Relaxed surfaces of CuAu3Ti4 (Pmm2)

Miller indices refer to the conventional cell with roughly a = 4.6 Å, b = 5.8 Å, c = 4.8 Å. A slab's termination, or an adsorbate's site, needn't be the most stable one. Unless it was free, the lattice is the bulk crystal's, which may come from another functional.

A (001) slab (18 Au, 6 Cu and 24 Ti atoms), relaxed in PBEsol with the first 16 atoms held:
48
Lattice="4.5514 0 0 0 11.2901 0 0 0 27.7265" pbc="T T F"
Cu 0 0 12.235
Cu 0 5.645 12.235
Au 0 2.823 12.253
Au 0 8.468 12.253
Ti 2.276 1.402 12.92
Ti 2.276 4.244 12.92
Ti 2.276 7.047 12.92
Ti 2.276 9.889 12.92
Ti 0 1.382 14.715
Ti 0 4.263 14.715
Ti 0 7.027 14.715
Ti 0 9.908 14.715
Au 2.276 2.823 15.37
Au 2.276 8.468 15.37
Au 2.276 0 15.491
Au 2.276 5.645 15.491
Au 0 2.823 7.466
Au 0 8.468 7.466
Cu 0 0 7.592
Cu 0 5.645 7.592
Ti 2.276 1.373 8.011
Ti 2.276 4.272 8.011
Ti 2.276 7.018 8.011
Ti 2.276 9.917 8.011
Ti 0 1.372 9.821
Ti 0 4.273 9.821
Ti 0 7.017 9.821
Ti 0 9.918 9.821
Au 2.276 2.823 10.467
Au 2.276 8.468 10.467
Au 2.276 0 10.612
Au 2.276 5.645 10.612
Cu 0 0 17.129
Au 0 2.823 17.141
Cu 0 5.645 17.129
Au 0 8.468 17.141
Ti 2.276 1.395 17.82
Ti 2.276 4.25 17.82
Ti 2.276 7.041 17.82
Ti 2.276 9.895 17.82
Ti 0 1.383 19.59
Ti 0 4.262 19.59
Ti 0 7.028 19.59
Ti 0 9.907 19.59
Au 2.276 0 20.221
Au 2.276 2.823 20.206
Au 2.276 5.645 20.221
Au 2.276 8.468 20.206

A (121) slab (30 Au, 10 Cu and 40 Ti atoms), relaxed in PBEsol with the first 16 atoms held:
80
Lattice="8.7435 0 0 -0.7208 13.3344 0 0 0 23.6773" pbc="T T F"
Ti 3.338 0.847 11.656
Au 1.032 2.527 11.67
Ti 7.491 4.179 11.701
Cu 5.214 5.873 11.663
Ti 2.978 7.514 11.656
Au 0.672 9.194 11.67
Ti 7.131 10.846 11.701
Cu 4.853 12.54 11.663
Ti 8.046 0.391 11.972
Au 5.848 1.968 12.021
Ti 3.507 3.725 11.957
Au 1.229 5.386 11.968
Ti 7.685 7.058 11.972
Au 5.488 8.635 12.021
Ti 3.146 10.393 11.957
Au 0.868 12.053 11.968
Ti 6.881 1.027 7.452
Au 4.698 2.739 7.485
Ti 2.286 4.311 7.496
Ti 6.521 7.694 7.452
Au 4.338 9.406 7.485
Ti 1.926 10.978 7.496
Au 4.837 5.577 7.628
Cu 0.207 6.101 7.611
Au 4.477 12.244 7.628
Cu -0.153 12.768 7.611
Ti 2.943 0.646 7.697
Au 0.688 2.147 7.691
Ti 7.19 3.982 7.652
Ti 2.582 7.313 7.697
Au 0.327 8.815 7.691
Ti 6.83 10.649 7.652
Cu 2.812 2.646 9.524
Ti 0.528 4.222 9.508
Au 7.025 5.965 9.523
Cu 2.451 9.313 9.524
Ti 0.168 10.89 9.508
Au 6.665 12.632 9.523
Ti 5.024 0.903 9.556
Ti 4.663 7.57 9.556
Ti 1.15 0.526 9.824
Au 7.543 2.114 9.823
Ti 5.309 3.844 9.822
Ti 0.789 7.193 9.824
Au 7.183 8.782 9.823
Ti 4.949 10.511 9.822
Au 3.06 5.364 9.86
Au 2.699 12.031 9.86
Ti 1.489 0.741 13.821
Cu 8.035 2.46 13.795
Ti 5.727 4.089 13.801
Au 3.476 5.791 13.796
Ti 1.129 7.408 13.821
Cu 7.674 9.128 13.795
Ti 5.367 10.757 13.801
Au 3.116 12.459 13.796
Ti 6.326 0.316 14.108
Au 3.998 1.949 14.125
Ti 1.764 3.651 14.131
Ti 5.965 6.983 14.108
Au 3.638 8.616 14.125
Ti 1.404 10.318 14.131
Au 8.232 5.183 14.179
Au 7.872 11.85 14.179
Cu 1.664 5.713 15.809
Cu 1.304 12.38 15.809
Ti 8.431 0.61 15.89
Au 6.275 2.357 15.915
Ti 8.071 7.277 15.89
Au 5.915 9.024 15.915
Ti 3.795 3.924 16.005
Ti 3.434 10.591 16.005
Ti 4.477 0.237 16.205
Au 2.091 1.719 16.235
Ti 0.053 3.577 16.181
Au 6.229 5.171 16.236
Ti 4.116 6.905 16.205
Au 1.73 8.386 16.235
Ti -0.307 10.244 16.181
Au 5.868 11.838 16.236

A (021) slab (30 Au, 10 Cu and 40 Ti atoms), relaxed in PBEsol with the first 32 atoms held:
80
Lattice="4.5514 0 0 0 22.5683 0 0 0 25.4081" pbc="T T F"
Cu 0 2.088 10.682
Ti 0 4.862 10.675
Au 0 7.714 10.691
Ti 0 10.533 10.726
Cu 0 13.372 10.682
Ti 0 16.146 10.675
Au 0 18.999 10.691
Ti 0 21.817 10.726
Ti 2.276 2.196 12.238
Ti 2.276 13.48 12.238
Au 2.276 5.015 12.25
Ti 2.276 7.848 12.255
Au 2.276 10.553 12.311
Au 2.276 16.299 12.25
Ti 2.276 19.132 12.255
Au 2.276 21.837 12.311
Ti 0 0.632 13.119
Au 0 3.484 13.135
Cu 0 9.142 13.126
Ti 0 11.916 13.119
Au 0 14.769 13.135
Cu 0 20.426 13.126
Ti 0 6.303 13.17
Ti 0 17.587 13.17
Au 2.276 0.785 14.694
Ti 2.276 3.618 14.699
Ti 2.276 9.25 14.682
Au 2.276 12.069 14.694
Ti 2.276 14.902 14.699
Ti 2.276 20.534 14.682
Au 2.276 6.322 14.755
Au 2.276 17.607 14.755
Au 2.276 2.135 7.366
Au 2.276 7.679 7.418
Au 2.276 13.419 7.366
Au 2.276 18.963 7.418
Ti 2.276 4.967 7.535
Ti 2.276 10.595 7.467
Ti 2.276 16.251 7.535
Ti 2.276 21.879 7.467
Au 0 0.508 8.154
Ti 0 8.901 8.246
Au 0 11.792 8.154
Ti 0 20.185 8.246
Ti 0 3.311 8.308
Cu 0 6.154 8.273
Ti 0 14.595 8.308
Cu 0 17.438 8.273
Ti 2.276 0.81 9.768
Ti 2.276 6.431 9.758
Au 2.276 9.258 9.849
Ti 2.276 12.094 9.768
Ti 2.276 17.715 9.758
Au 2.276 20.542 9.849
Au 2.276 3.509 9.918
Au 2.276 14.793 9.918
Cu 0 4.859 15.479
Ti 0 7.654 15.537
Au 0 10.505 15.502
Cu 0 16.143 15.479
Ti 0 18.938 15.537
Au 0 21.789 15.502
Ti 0 2.067 15.593
Ti 0 13.351 15.593
Ti 2.276 5.094 17.074
Ti 2.276 10.778 17.113
Ti 2.276 16.378 17.074
Ti 2.276 22.062 17.113
Au 2.276 7.924 17.247
Au 2.276 19.208 17.247
Au 2.276 2.187 17.276
Au 2.276 13.471 17.276
Cu 0 0.696 17.776
Ti 0 3.455 17.793
Ti 0 9.097 17.844
Cu 0 11.98 17.776
Ti 0 14.739 17.793
Ti 0 20.381 17.844
Au 0 6.246 17.88
Au 0 17.53 17.88

A (010) slab (12 Au, 4 Cu and 16 Ti atoms), relaxed in PBEsol:
32
Lattice="4.5514 0 0 0 9.7706 0 0 0 25.9901" pbc="T T F"
Au 2.276 0.945 7.31
Au 0 8.9 7.452
Ti 2.276 8.376 8.847
Ti 0 1.435 8.876
Ti 2.276 3.215 8.914
Ti 0 6.588 8.952
Au 2.276 5.657 9.95
Cu 0 4.012 10.125
Au 2.276 0.77 10.319
Cu 0 8.94 10.35
Ti 2.276 3.356 11.534
Ti 0 6.419 11.512
Ti 0 1.579 11.649
Ti 2.276 8.186 11.64
Au 0 4.011 12.938
Au 2.276 5.761 12.885
Au 2.276 0.876 13.105
Au 0 8.897 13.052
Ti 0 6.465 14.338
Ti 2.276 3.3 14.352
Ti 0 1.535 14.477
Ti 2.276 8.242 14.457
Cu 0 4.057 15.64
Au 2.276 5.657 15.67
Cu 0 8.9 15.865
Au 2.276 0.774 16.041
Ti 0 1.706 17.037
Ti 2.276 3.493 17.144
Ti 0 6.322 17.113
Ti 2.276 8.102 17.076
Au 0 4.018 18.538
Au 2.276 5.833 18.68

A (120) slab (30 Au, 10 Cu and 40 Ti atoms), relaxed in PBEsol with the first 32 atoms held:
80
Lattice="9.7706 0 0 -4.8853 10.7111 0 0 0 25.5277" pbc="T T F"
Ti 3.33 3.14 10.931
Ti 8.216 3.14 10.931
Au 3.986 0.446 10.956
Au 8.871 0.446 10.956
Au -0.779 5.802 10.956
Au 4.106 5.802 10.956
Ti -1.555 8.464 10.982
Ti 3.33 8.464 10.982
Ti 1.535 5.063 12.147
Ti 6.42 5.063 12.147
Au 0.868 2.38 12.156
Au 5.753 2.38 12.156
Cu 0.851 7.736 12.156
Cu 5.736 7.736 12.156
Ti -3.35 10.409 12.164
Ti 1.535 10.409 12.164
Ti -1.555 7.008 13.33
Ti 3.33 7.008 13.33
Ti 3.33 1.621 13.38
Ti 8.216 1.621 13.38
Au -0.9 4.314 13.355
Au 3.986 4.314 13.355
Au -0.779 9.67 13.355
Au 4.106 9.67 13.355
Ti -3.35 8.931 14.546
Ti 1.535 8.931 14.546
Cu 0.851 0.893 14.554
Cu 5.736 0.893 14.554
Ti 1.535 3.565 14.563
Ti 6.42 3.565 14.563
Au 0.868 6.248 14.554
Au 5.753 6.248 14.554
Au 0.934 5.29 7.529
Au 5.819 5.29 7.529
Cu 0.943 0.025 7.637
Cu 5.829 0.025 7.637
Ti 1.658 2.587 7.636
Ti 6.543 2.587 7.636
Ti -3.301 7.987 7.581
Ti 1.584 7.987 7.581
Au -0.755 1.978 8.487
Au 4.13 1.978 8.487
Au -0.901 7.347 8.454
Au 3.985 7.347 8.454
Ti -1.508 10.057 8.489
Ti 3.377 10.057 8.489
Ti -1.497 4.613 8.601
Ti 3.389 4.613 8.601
Ti 1.562 1.144 9.821
Ti 6.447 1.144 9.821
Cu 0.867 3.8 9.831
Cu 5.753 3.8 9.831
Ti 1.564 6.483 9.82
Ti 6.449 6.483 9.82
Au -4.036 9.177 9.817
Au 0.849 9.177 9.817
Ti 3.299 0.227 15.7
Ti 8.185 0.227 15.7
Au -0.79 2.851 15.72
Au 4.095 2.851 15.72
Ti -1.578 5.556 15.736
Ti 3.307 5.556 15.736
Au -0.881 8.211 15.727
Au 4.004 8.211 15.727
Cu 0.824 4.703 16.902
Cu 5.709 4.703 16.902
Ti 1.434 2.023 16.981
Ti 6.319 2.023 16.981
Ti 1.469 7.321 17.034
Ti 6.355 7.32 17.034
Au -4.017 10.066 17.011
Au 0.868 10.066 17.011
Ti -1.677 4.024 17.895
Ti 3.208 4.024 17.895
Ti -1.624 9.363 17.963
Ti 3.262 9.363 17.963
Au 3.88 1.285 18.112
Au 8.765 1.285 18.112
Au -0.909 6.57 18.099
Au 3.976 6.57 18.099

A (011) slab (12 Au, 4 Cu and 16 Ti atoms, net moment 0.5 μB), relaxed in PBEsol with the first 12 atoms held:
32
Lattice="4.5514 0 0 0 7.4655 0 0 0 28.9526" pbc="T T F"
Ti 2.276 1.127 11.955
Au 0 2.638 12.381
Au 2.276 5.85 12.982
Ti 0 7.403 13.3
Ti 2.276 3.276 13.815
Cu 0 4.784 14.215
Au 2.276 0.598 14.738
Ti 0 2.116 15.185
Ti 2.276 5.396 15.649
Au 0 6.906 16.075
Au 2.276 2.653 16.676
Ti 0 4.206 16.994
Au 2.276 6.904 7.413
Ti 0 0.841 7.987
Ti 2.276 4.293 8.306
Au 0 5.695 8.599
Au 2.276 1.623 9.25
Ti 0 3.13 9.686
Ti 2.276 6.454 10.059
Cu 0 0.514 10.529
Au 2.276 3.802 11.066
Ti 0 5.35 11.467
Ti 2.276 0.06 17.526
Cu 0 1.572 17.896
Au 2.276 4.851 18.448
Ti 0 6.384 18.874
Ti 2.276 2.086 19.289
Au 0 3.59 19.817
Au 2.276 6.97 20.505
Ti 0 0.938 20.574
Ti 2.276 4.331 21.03
Cu 0 5.796 21.299
